Relaxed structures: Pm-3m BaSnO3(100) on F-43m CuI(100)

2 cells of BaSnO3(100) on 2 of CuI(100), with [01-1] along [001]; the film is strained by +2.6% and +2.6% in the plane and −1.2% along its normal. The learned potential PET-MAD placed the film on the substrate, for up to three pairs of terminations. DFT then relaxed up to 6 Å on each side of the interface, with the rest of the substrate held and the rest of the film rigid, and the same atoms of each slab alone.

The interface (10 Ba, 14 Cu, 14 I, 30 O and 10 Sn atoms), relaxed in r2SCAN+rVV10:
78
Lattice="4.2321 4.2321 0 -4.2321 4.2321 0 0 0 53.76" pbc="T T F"
I -0.122 2.044 7.063
I 0.113 6.284 7.075
Cu 2.108 2.865 7.873
Cu 0.019 4.155 8.558
Cu -0.026 8.394 8.565
I -2.119 4.219 10.163
I 2.112 4.225 10.22
Cu -2.116 2.116 11.688
Cu 2.116 2.116 11.688
I 0 2.116 13.184
I 0 6.348 13.184
Cu 0 0 14.68
Cu 0 4.232 14.68
I -2.116 4.232 16.177
I 2.116 4.232 16.177
Cu -2.116 2.116 17.673
Cu 2.116 2.116 17.673
I 0 2.116 19.169
I 0 6.348 19.169
Cu 0 0 20.665
Cu 0 4.232 20.665
I -2.114 4.237 22.162
I 2.114 4.237 22.162
Cu -2.064 6.353 23.672
Cu 2.067 6.353 23.673
I 0.001 1.975 25.064
I 0 6.311 25.22
Cu -0.004 3.95 26.539
O -0.012 4.604 28.291
Sn -0.012 2.228 28.416
Sn -0.012 6.656 28.412
O -0.012 0.207 28.512
O -2.103 2.376 28.454
O 2.079 2.377 28.453
O -0.012 2.447 30.403
Ba -2.086 4.464 30.381
Ba 2.062 4.464 30.381
O -0.012 6.509 30.416
O -0.013 0.242 32.396
O -2.126 2.357 32.438
Sn -0.012 2.354 32.441
O 2.102 2.356 32.438
Sn -0.012 6.588 32.44
O -0.012 4.47 32.462
O -0.012 2.356 34.464
Ba -2.128 4.472 34.464
Ba 2.104 4.472 34.464
O -0.012 6.588 34.464
O -0.012 0.24 36.5
O -2.128 2.356 36.5
Sn -0.012 2.356 36.5
O 2.104 2.356 36.5
O -0.012 4.472 36.5
Sn -0.012 6.588 36.5
O -0.012 2.356 38.536
Ba -2.128 4.472 38.536
Ba 2.104 4.472 38.536
O -0.012 6.588 38.536
O -0.012 0.24 40.572
O -2.128 2.356 40.572
Sn -0.012 2.356 40.572
O 2.104 2.356 40.572
O -0.012 4.472 40.572
Sn -0.012 6.588 40.572
O -0.013 2.357 42.607
Ba -2.132 4.468 42.568
Ba 2.101 4.468 42.568
O -0.013 6.589 42.607
O -0.011 0.238 44.623
O -2.128 2.354 44.623
Sn -0.013 2.354 44.648
O 2.104 2.354 44.623
O -0.011 4.471 44.623
Sn -0.013 6.586 44.648
Ba -2.127 4.471 46.491
Ba 2.106 4.471 46.491
O -0.017 2.354 46.661
O -0.017 6.586 46.661

The strained slab of Pm-3m BaSnO3(100) alone (10 Ba, 30 O and 10 Sn atoms), relaxed in r2SCAN+rVV10:
50
Lattice="4.2321 4.2321 0 -4.2321 4.2321 0 0 0 32" pbc="T T F"
O -0.014 0.24 6.895
O -2.13 2.356 6.894
Sn -0.014 2.356 6.88
O 2.103 2.356 6.895
O -0.014 4.472 6.894
Sn -0.014 6.588 6.879
Ba -2.13 4.472 8.828
Ba 2.101 4.472 8.828
O -0.014 2.357 8.875
O -0.014 6.588 8.875
O -0.014 0.24 10.902
O -2.13 2.357 10.902
Sn -0.014 2.356 10.909
O 2.102 2.356 10.902
O -0.013 4.473 10.902
Sn -0.014 6.589 10.909
O -0.014 2.357 12.932
Ba -2.13 4.473 12.932
Ba 2.102 4.473 12.932
O -0.014 6.589 12.932
O -0.014 0.241 14.968
O -2.13 2.357 14.968
Sn -0.014 2.357 14.968
O 2.102 2.357 14.968
O -0.014 4.473 14.968
Sn -0.014 6.589 14.968
O -0.014 2.357 17.004
Ba -2.13 4.473 17.004
Ba 2.102 4.473 17.004
O -0.014 6.589 17.004
O -0.014 0.241 19.04
O -2.13 2.357 19.04
Sn -0.014 2.357 19.04
O 2.102 2.357 19.04
O -0.014 4.473 19.04
Sn -0.014 6.589 19.04
Ba -2.133 4.469 21.036
Ba 2.099 4.469 21.036
O -0.015 2.358 21.075
O -0.015 6.59 21.075
O -0.013 0.239 23.091
O -2.13 2.355 23.091
Sn -0.015 2.355 23.117
O 2.102 2.355 23.091
O -0.013 4.472 23.091
Sn -0.015 6.587 23.117
Ba -2.128 4.472 24.959
Ba 2.104 4.472 24.959
O -0.018 2.355 25.129
O -0.018 6.587 25.129

The interface (10 Ba, 14 Cu, 14 I, 30 O and 10 Sn atoms), relaxed in r2SCAN+rVV10:
78
Lattice="4.2321 4.2321 0 -4.2321 4.2321 0 0 0 53.76" pbc="T T F"
I -0.122 2.044 7.114
I 0.113 6.284 7.126
Cu 2.108 2.865 7.923
Cu 0.019 4.155 8.609
Cu -0.026 8.394 8.615
I -2.119 4.219 10.214
I 2.112 4.225 10.27
Cu -2.116 2.116 11.738
Cu 2.116 2.116 11.738
I 0 2.116 13.234
I 0 6.348 13.234
Cu 0 0 14.731
Cu 0 4.232 14.731
I -2.116 4.232 16.227
I 2.116 4.232 16.227
Cu -2.116 2.116 17.723
Cu 2.116 2.116 17.723
I 0 2.116 19.22
I 0 6.348 19.22
Cu 0 0 20.716
Cu 0 4.232 20.716
I -2.114 4.239 22.207
I 2.114 4.239 22.207
Cu -2.114 2.125 23.701
Cu 2.117 2.125 23.701
I 0.001 2.041 25.218
I 0.001 6.406 25.206
Cu 0.002 4.166 26.512
O -0.005 0.055 28.399
O 0.007 4.508 28.351
Ba -2.161 2.253 28.481
Ba 2.171 2.259 28.48
O 0.003 2.279 30.341
Sn 0.003 0.142 30.374
O -2.091 4.374 30.386
Sn 0.003 4.371 30.407
O 2.096 4.375 30.393
O 0.002 6.467 30.456
O 0.004 0.173 32.411
O -0.001 4.339 32.44
Ba -2.112 2.257 32.455
Ba 2.117 2.256 32.455
Sn 0.002 0.14 34.456
O 0.002 2.256 34.456
O -2.114 4.372 34.456
Sn 0.002 4.372 34.456
O 2.118 4.372 34.456
O 0.002 6.488 34.456
O 0.002 0.14 36.491
Ba -2.114 2.256 36.491
Ba 2.118 2.256 36.491
O 0.002 4.372 36.491
Sn 0.002 0.14 38.527
O 0.002 2.256 38.527
O -2.114 4.372 38.527
Sn 0.002 4.372 38.527
O 2.118 4.372 38.527
O 0.002 6.488 38.527
O 0.002 0.14 40.563
Ba -2.114 2.256 40.563
Ba 2.118 2.256 40.563
O 0.002 4.372 40.563
Sn 0.002 0.138 42.59
O 0.005 2.255 42.592
O -2.113 4.371 42.593
Sn 0.003 4.37 42.59
O 2.119 4.371 42.593
O 0.005 6.487 42.592
O 0.001 0.139 44.623
O 0.001 4.371 44.623
Ba -2.116 2.253 44.681
Ba 2.116 2.253 44.681
Sn 0.001 0.139 46.624
O 0.005 2.255 46.611
O -2.114 4.369 46.611
Sn 0.001 4.371 46.624
O 2.118 4.369 46.611
O 0.005 6.488 46.611

The strained slab of Pm-3m BaSnO3(100) alone (10 Ba, 30 O and 10 Sn atoms), relaxed in r2SCAN+rVV10:
50
Lattice="4.2321 4.2321 0 -4.2321 4.2321 0 0 0 32" pbc="T T F"
O 0.002 0.153 6.874
O 0.002 4.385 6.874
Ba -2.114 2.268 7.051
Ba 2.118 2.268 7.051
Sn 0.002 0.152 8.883
O 0.002 2.268 8.918
O -2.114 4.384 8.918
Sn 0.002 4.385 8.883
O 2.118 4.384 8.918
O 0.002 6.501 8.918
O 0.002 0.153 10.932
O 0.002 4.385 10.932
Ba -2.114 2.269 10.962
Ba 2.118 2.269 10.962
Sn 0.003 0.153 12.961
O 0.003 2.269 12.961
O -2.113 4.386 12.961
Sn 0.003 4.386 12.961
O 2.119 4.386 12.961
O 0.003 6.502 12.961
O 0.003 0.153 14.997
Ba -2.113 2.269 14.997
Ba 2.119 2.269 14.997
O 0.003 4.386 14.997
Sn 0.003 0.153 17.033
O 0.003 2.269 17.033
O -2.113 4.386 17.033
Sn 0.003 4.386 17.033
O 2.119 4.386 17.033
O 0.003 6.502 17.033
O 0.003 0.153 19.069
Ba -2.113 2.269 19.069
Ba 2.119 2.269 19.069
O 0.003 4.386 19.069
Sn 0.003 0.152 21.095
O 0.006 2.268 21.097
O -2.112 4.384 21.099
Sn 0.003 4.384 21.095
O 2.12 4.384 21.099
O 0.006 6.5 21.097
O 0.001 0.152 23.128
O 0.001 4.385 23.128
Ba -2.115 2.266 23.186
Ba 2.117 2.266 23.186
Sn 0.001 0.152 25.13
O 0.006 2.269 25.117
O -2.113 4.382 25.116
Sn 0.001 4.385 25.13
O 2.119 4.382 25.116
O 0.006 6.501 25.117

The interface (10 Ba, 14 Cu, 14 I, 30 O and 10 Sn atoms), relaxed in r2SCAN+rVV10:
78
Lattice="4.2321 4.2321 0 -4.2321 4.2321 0 0 0 56" pbc="T T F"
I -0.016 2.108 6.642
Cu -0.004 0.801 8.745
Cu -0.004 3.424 8.74
I -2.119 4.234 9.962
I 2.111 4.23 9.962
Cu -2.106 6.347 11.468
Cu 2.11 6.347 11.464
I 0 2.116 12.968
I 0 6.348 12.968
Cu 0 0 14.464
Cu 0 4.232 14.464
I -2.116 4.232 15.96
I 2.116 4.232 15.96
Cu -2.116 2.116 17.456
Cu 2.116 2.116 17.456
I 0 2.116 18.953
I 0 6.348 18.953
Cu 0 0 20.449
Cu 0 4.232 20.449
I -2.116 4.232 21.945
I 2.116 4.232 21.945
Cu 2.12 2.122 23.449
Cu 2.118 6.345 23.447
I 0 2.118 24.948
I 0.004 6.332 24.95
Cu -3.374 4.214 26.105
Cu -0.858 4.211 26.158
I -2.16 4.331 28.277
O -2.56 4.51 31.107
O 1.756 4.451 31.093
Ba -0.377 2.339 31.244
Ba -0.404 6.613 31.242
Sn -2.51 4.478 33.115
O -0.398 4.478 33.11
Sn 1.722 4.477 33.098
O 1.723 6.596 33.117
O 1.723 2.36 33.151
O 3.839 4.477 33.156
O 1.707 4.488 35.148
Ba -0.396 2.363 35.176
O -2.497 4.468 35.156
Ba -0.394 6.593 35.176
O 1.721 2.362 37.179
Sn -2.511 4.478 37.179
O -0.395 4.478 37.179
Sn 1.721 4.478 37.179
O 3.837 4.478 37.179
O 1.721 6.594 37.179
Ba -0.395 2.362 39.215
O -2.511 4.478 39.215
O 1.721 4.478 39.215
Ba -0.395 6.594 39.215
O 1.721 2.362 41.251
Sn -2.511 4.478 41.251
O -0.395 4.478 41.251
Sn 1.721 4.478 41.251
O 3.837 4.478 41.251
O 1.721 6.594 41.251
Ba -0.395 2.362 43.287
O -2.511 4.478 43.287
O 1.721 4.478 43.287
Ba -0.395 6.594 43.287
O 1.724 2.361 45.316
Sn -2.511 4.476 45.314
O -0.394 4.477 45.317
Sn 1.722 4.476 45.314
O 3.838 4.477 45.317
O 1.724 6.593 45.316
O -2.512 4.477 47.347
O 1.72 4.477 47.347
Ba -0.397 2.358 47.404
Ba -0.397 6.59 47.404
O 1.724 2.361 49.335
Sn -2.512 4.477 49.348
O -0.395 4.475 49.335
Sn 1.72 4.477 49.348
O 3.837 4.475 49.335
O 1.724 6.593 49.335
